Relaxed surfaces of CsZr2Sc2N5 (P63/mmc)

Miller indices refer to the conventional cell with roughly a = 3.3 Å, c = 29.8 Å. A slab's termination, or an adsorbate's site, needn't be the most stable one. Unless it was free, the lattice is the bulk crystal's, which may come from another functional.

A (0001) slab (4 Cs, 20 N, 8 Sc and 8 Zr atoms), relaxed in r2SCAN with the first 30 atoms held:
40
Lattice="3.2845 0 0 0 5.6888 0 0 0 46.1114" pbc="T T F"
N 1.642 0.948 13.073
N 0 3.793 13.073
Sc 0 1.896 14.34
Sc 1.642 4.741 14.34
N 0 0 15.623
N 1.642 2.844 15.623
Sc 1.642 0.948 16.906
Sc 0 3.793 16.906
N 0 1.896 18.173
N 1.642 4.741 18.173
Zr 0 0 19.615
Zr 1.642 2.844 19.615
N 1.642 0.948 20.584
N 0 3.793 20.584
Cs 0 1.896 23.056
Cs 1.642 4.741 23.056
N 1.642 0.948 25.527
N 0 3.793 25.527
Zr 0 0 26.496
Zr 1.642 2.844 26.496
N 0 1.896 27.939
N 1.642 4.741 27.939
Sc 1.642 0.948 29.206
Sc 0 3.793 29.206
N 0 0 30.489
N 1.642 2.844 30.489
Sc 0 1.896 31.772
Sc 1.642 4.741 31.772
N 1.642 0.948 33.038
N 0 3.793 33.038
Cs 1.642 0.828 8.47
N 0 1.868 10.643
N 1.642 4.766 10.695
Zr 1.642 2.858 11.581
Zr 0 5.675 11.673
Zr 1.642 2.83 34.438
Zr 0 0.013 34.53
N 0 1.921 35.417
N 1.642 4.713 35.469
Cs 0 3.672 37.641

A (11-22) slab (14 Cs, 70 N, 28 Sc and 28 Zr atoms), relaxed in r2SCAN with the first 52 atoms held:
140
Lattice="5.6888 0 0 0 29.9123 0 0 0 27.667" pbc="T T F"
Sc 4.741 0.734 11.736
Sc 3.793 15.69 11.736
N 0.948 1.994 11.875
N 1.896 16.95 11.875
Zr 2.844 3.427 12.034
Zr 0 18.383 12.034
N 4.741 4.39 12.14
N 3.793 19.346 12.14
Cs 0.948 6.847 12.412
Cs 1.896 21.803 12.412
N 4.741 9.304 12.683
N 3.793 24.26 12.683
Zr 2.844 10.267 12.789
Zr 0 25.223 12.789
N 0.948 11.7 12.948
N 1.896 26.657 12.948
Sc 4.741 12.96 13.087
Sc 3.793 27.916 13.087
N 2.844 14.235 13.228
N 0 29.191 13.228
Sc 1.896 0.554 13.369
Sc 0.948 15.51 13.369
N 3.793 1.813 13.508
N 4.741 16.769 13.508
Zr 0 3.247 13.666
Zr 2.844 18.203 13.666
N 1.896 4.21 13.773
N 0.948 19.166 13.773
Cs 3.793 6.667 14.044
Cs 4.741 21.623 14.044
N 1.896 9.123 14.315
N 0.948 24.08 14.315
Zr 0 10.086 14.422
Zr 2.844 25.042 14.422
N 3.793 11.52 14.58
N 4.741 26.476 14.58
Sc 1.896 12.779 14.719
Sc 0.948 27.735 14.719
N 0 14.055 14.86
N 2.844 29.011 14.86
Sc 4.741 0.374 15.001
Sc 3.793 15.33 15.001
N 0.948 1.633 15.14
N 1.896 16.589 15.14
Zr 2.844 3.067 15.298
Zr 0 18.023 15.298
N 4.741 4.029 15.405
N 3.793 18.986 15.405
Cs 0.948 6.486 15.676
Cs 1.896 21.442 15.676
N 4.741 8.943 15.948
N 3.793 23.899 15.948
Cs 0.414 8.071 7.707
Cs 2.43 23.027 7.707
Sc 1.534 13.591 8.426
Sc 1.311 28.548 8.426
N 5.556 14.662 8.561
N 2.977 29.619 8.561
Sc 4.765 1.058 8.696
Sc 3.768 16.014 8.696
N 0.869 2.239 8.799
N 4.449 4.61 8.758
N 1.975 17.195 8.799
N 4.084 19.566 8.758
Zr 2.688 3.632 8.876
Zr 0.156 18.588 8.876
N 4.561 9.753 9.379
N 3.972 24.709 9.379
Zr 2.813 10.713 9.697
N 1.014 12.17 9.728
Zr 0.031 25.67 9.697
N 1.83 27.126 9.728
N 2.845 14.568 9.9
N 5.688 29.524 9.9
Sc 4.792 13.363 9.995
Sc 3.741 28.319 9.995
Sc 1.839 0.975 10.169
N 3.732 2.179 10.181
Zr 5.56 3.693 10.241
Sc 1.006 15.931 10.169
N 4.801 17.136 10.181
Zr 2.973 18.649 10.241
Cs 3.694 7.001 10.289
Cs 4.84 21.957 10.289
N 1.861 4.552 10.402
N 0.984 19.508 10.402
N 1.867 9.494 10.931
N 0.977 24.45 10.931
Zr 5.599 10.369 11.066
Zr 2.934 25.325 11.066
N 3.738 11.827 11.25
N 4.795 26.783 11.25
Sc 1.848 13.114 11.576
N 5.641 14.374 11.615
Sc 0.996 28.07 11.576
N 2.892 29.33 11.615
Zr 2.863 9.837 16.055
N 0.9 11.392 16.129
Zr 5.671 24.793 16.055
N 1.944 26.348 16.129
Sc 4.687 12.575 16.376
N 2.852 13.906 16.435
Sc 3.846 27.531 16.376
N 5.681 28.862 16.435
Sc 1.876 0.177 16.61
Sc 0.968 15.133 16.61
N 3.736 1.475 16.736
N 4.797 16.431 16.736
Zr 5.568 2.909 17.097
N 1.879 3.805 17.084
Zr 2.965 17.865 17.097
N 0.965 18.761 17.084
N 1.875 8.774 17.619
N 0.969 23.73 17.619
N 3.64 11.117 17.704
N 4.893 26.073 17.704
Sc 1.673 12.406 17.796
Sc 1.171 27.362 17.796
Zr 5.611 9.756 17.852
N 5.532 13.772 17.902
Zr 2.922 24.712 17.852
N 3.001 28.728 17.902
Sc 4.739 0.059 17.98
Sc 3.794 15.015 17.98
N 0.879 1.224 18.166
N 1.965 16.18 18.166
Zr 2.667 2.551 18.388
Zr 0.177 17.507 18.388
Cs 3.815 6.222 18.526
Cs 4.719 21.178 18.526
N 4.471 3.337 18.77
N 4.062 18.293 18.77
Zr 2.769 9.8 19.101
Zr 0.075 24.756 19.101
N 1.158 11.099 19.246
N 1.686 26.055 19.246
N 4.611 8.991 19.43
N 3.922 23.947 19.43
Cs 4.885 12.259 20.73
Cs 3.648 27.215 20.73

A (10-13) slab (8 Cs, 40 N, 16 Sc and 16 Zr atoms), relaxed in r2SCAN with the first 49 atoms held:
80
Lattice="3.2845 0 0 1.6422 30.9317 0 0 0 32.1223" pbc="T T F"
Sc 3.284 10.44 12.394
Zr 1.642 15.772 12.938
N 1.642 8.961 12.956
N 3.284 27.008 13.204
N 1.642 24.296 13.412
Zr 3.284 7.312 13.47
N 3.284 14.124 13.452
N 3.284 21.717 13.658
Sc 1.642 12.645 14.014
N 1.642 6.12 14.114
Cs 3.284 3.482 14.343
Zr 3.284 30.846 14.305
Sc 1.642 27.98 14.469
N 3.284 11.15 14.571
Sc 3.284 25.252 14.673
Cs 3.284 18.818 14.799
Zr 1.642 22.386 14.837
N 1.642 16.18 15.028
Sc 1.642 9.655 15.128
N 3.284 0.583 15.484
N 3.284 8.176 15.69
Zr 3.284 14.988 15.672
N 3.284 28.936 15.73
N 1.642 26.224 15.938
N 3.284 23.511 16.146
Zr 1.642 6.528 16.204
N 1.642 13.339 16.186
N 1.642 20.932 16.392
Sc 3.284 11.86 16.748
N 3.284 5.335 16.848
Zr 1.642 30.061 17.039
Cs 1.642 2.698 17.077
Sc 3.284 27.195 17.203
N 1.642 10.365 17.305
Sc 1.642 24.467 17.407
Cs 1.642 18.033 17.533
Zr 3.284 21.601 17.571
N 3.284 15.395 17.762
Sc 3.284 8.871 17.862
N 3.284 30.731 18.218
N 1.642 7.391 18.424
Zr 1.642 14.203 18.406
N 1.642 28.151 18.464
N 3.284 25.439 18.672
Zr 3.284 5.743 18.938
N 3.284 12.555 18.92
N 1.642 22.726 18.88
Sc 1.642 11.075 19.482
N 1.642 4.551 19.582
N 3.284 23.475 8.325
Cs 3.284 20.543 8.379
Zr 1.642 23.982 9.371
N 1.642 17.584 9.614
Zr 3.284 16.558 10.23
N 1.642 14.751 10.919
N 1.642 22.482 10.862
N 3.284 25.064 10.882
Sc 3.284 13.457 11.409
Cs 1.642 19.657 11.714
N 1.642 11.825 11.988
Zr 3.284 23.156 12.017
Sc 1.642 25.951 12.015
N 3.284 16.961 12.328
N 3.284 9.69 19.891
Sc 1.642 26.518 19.945
Zr 3.284 29.278 19.884
Sc 3.284 23.847 20.09
Cs 3.284 1.795 20.249
Sc 1.642 8.069 20.463
N 1.642 29.982 20.938
N 3.284 6.773 20.963
N 3.284 27.438 21.053
N 1.642 24.72 21.187
Zr 1.642 5.001 21.659
N 3.284 4.004 22.359
Sc 3.284 25.867 22.511
Zr 1.642 28.783 22.786
N 1.642 26.707 23.393
N 3.284 29.653 23.588
Cs 1.642 1.628 23.878

A (10-10) slab (8 Cs, 40 N, 16 Sc and 16 Zr atoms), relaxed in r2SCAN:
80
Lattice="3.2845 0 0 0 29.7314 0 0 0 26.8095" pbc="T T F"
Cs 0 7.433 7.918
N 0 18.244 7.994
N 0 26.354 7.994
N 0 2.608 8.542
N 0 12.258 8.542
Sc 0 16.17 8.525
Sc 0 28.427 8.525
Zr 1.642 3.716 9.179
Zr 1.642 11.149 9.179
Zr 1.642 18.605 9.219
Zr 1.642 25.992 9.219
N 1.642 15.147 9.255
Cs 0 22.299 9.279
N 1.642 29.45 9.255
Sc 0 1.266 10.038
N 0 5.063 10.015
N 0 9.803 10.015
Sc 0 13.6 10.038
N 0 17.352 10.395
N 0 27.245 10.395
N 1.642 19.882 10.873
N 1.642 24.715 10.873
N 1.642 2.571 10.996
Cs 1.642 7.433 11.018
N 1.642 12.295 10.996
Sc 1.642 16.154 11.23
Sc 1.642 28.443 11.23
Zr 0 4.126 11.925
Zr 0 10.74 11.925
Zr 0 18.901 12.017
Zr 0 25.696 12.017
N 0 0.039 12.081
N 0 14.826 12.081
Cs 1.642 22.299 12.684
Sc 1.642 1.317 12.869
N 1.642 5.037 12.91
N 1.642 9.829 12.91
Sc 1.642 13.549 12.869
N 1.642 17.545 12.986
N 1.642 27.052 12.986
N 0 2.679 13.823
N 0 12.186 13.823
Sc 0 16.183 13.94
N 0 19.902 13.9
N 0 24.695 13.9
Sc 0 28.414 13.94
Cs 0 7.433 14.125
N 1.642 14.905 14.729
N 1.642 29.692 14.729
Zr 1.642 4.036 14.792
Zr 1.642 10.83 14.792
Zr 1.642 18.991 14.884
Zr 1.642 25.606 14.884
Sc 0 1.289 15.58
Sc 0 13.577 15.58
N 0 17.437 15.813
Cs 0 22.299 15.792
N 0 27.16 15.813
N 0 5.017 15.937
N 0 9.849 15.937
N 1.642 2.487 16.415
N 1.642 12.379 16.415
Sc 1.642 16.132 16.772
N 1.642 19.929 16.795
N 1.642 24.668 16.795
Sc 1.642 28.465 16.772
Cs 1.642 7.433 17.53
N 0 0.281 17.554
Zr 0 3.739 17.59
Zr 0 11.126 17.59
N 0 14.584 17.554
Zr 0 18.582 17.631
Zr 0 26.015 17.631
Sc 1.642 1.305 18.284
Sc 1.642 13.561 18.284
N 1.642 17.474 18.268
N 1.642 27.123 18.268
N 1.642 3.378 18.816
N 1.642 11.488 18.816
Cs 1.642 22.299 18.892

A (10-11) slab (8 Cs, 40 N, 16 Sc and 16 Zr atoms), relaxed in r2SCAN with the first 31 atoms held:
80
Lattice="3.2845 0 0 1.6422 29.8672 0 0 0 27.4769" pbc="T T F"
Sc 3.284 15.895 11.616
N 1.642 26.968 11.722
N 3.284 19.556 11.966
Sc 3.284 0.916 12.088
Zr 1.642 10.553 12.057
N 3.284 4.577 12.438
N 1.642 14.527 12.437
N 3.284 24.477 12.437
Zr 1.642 18.502 12.817
Sc 3.284 28.138 12.787
N 3.284 9.498 12.909
N 1.642 2.087 13.152
Sc 3.284 13.16 13.259
Zr 1.642 25.351 13.473
Cs 1.642 6.948 13.617
N 3.284 16.975 13.624
N 1.642 29.325 13.853
N 1.642 11.808 14.082
Cs 3.284 21.836 14.089
Zr 3.284 3.433 14.233
Sc 1.642 15.624 14.447
N 3.284 26.697 14.554
N 1.642 19.285 14.797
Sc 1.642 0.645 14.919
Zr 3.284 10.282 14.889
N 1.642 4.306 15.269
N 3.284 14.256 15.269
N 1.642 24.206 15.268
Zr 3.284 18.231 15.649
Sc 1.642 27.868 15.618
N 1.642 9.228 15.74
Cs 3.284 25.632 7.091
N 3.284 1.525 8.125
Zr 3.284 3.478 8.663
N 1.642 12.256 8.757
N 1.642 18.397 8.773
Sc 1.642 16.246 9.012
N 3.284 27.378 9.208
Sc 1.642 1.026 9.315
N 1.642 4.491 9.334
Zr 3.284 11.092 9.325
N 1.642 24.76 9.535
N 3.284 15.119 9.612
Cs 3.284 7.297 10.048
Zr 3.284 18.629 10.034
N 1.642 9.793 10.087
Sc 1.642 28.224 10.066
Sc 1.642 13.489 10.369
N 3.284 2.388 10.532
Zr 3.284 25.613 10.489
Cs 1.642 22.236 10.615
N 1.642 17.191 10.981
N 3.284 29.646 11.096
N 3.284 12.128 11.229
Zr 1.642 3.667 11.436
N 3.284 1.797 15.897
Sc 1.642 12.909 15.955
Zr 3.284 25.106 16.164
N 1.642 16.643 16.479
N 3.284 28.985 16.524
N 3.284 11.602 16.679
Zr 1.642 3.086 16.985
Cs 3.284 6.661 17.013
Sc 3.284 15.289 17.317
Cs 1.642 21.354 17.547
N 1.642 26.578 17.531
N 3.284 18.972 17.629
Zr 1.642 10.215 17.651
Sc 3.284 0.581 17.832
N 1.642 13.666 18.036
N 3.284 3.036 18.289
N 3.284 24.187 18.263
Sc 3.284 27.978 18.307
Zr 1.642 17.658 18.391
Sc 3.284 12.572 18.634
N 3.284 10.395 18.909
N 1.642 0.024 18.983
N 3.284 16.497 18.951
Zr 1.642 25.128 18.954
Cs 1.642 2.353 20.695
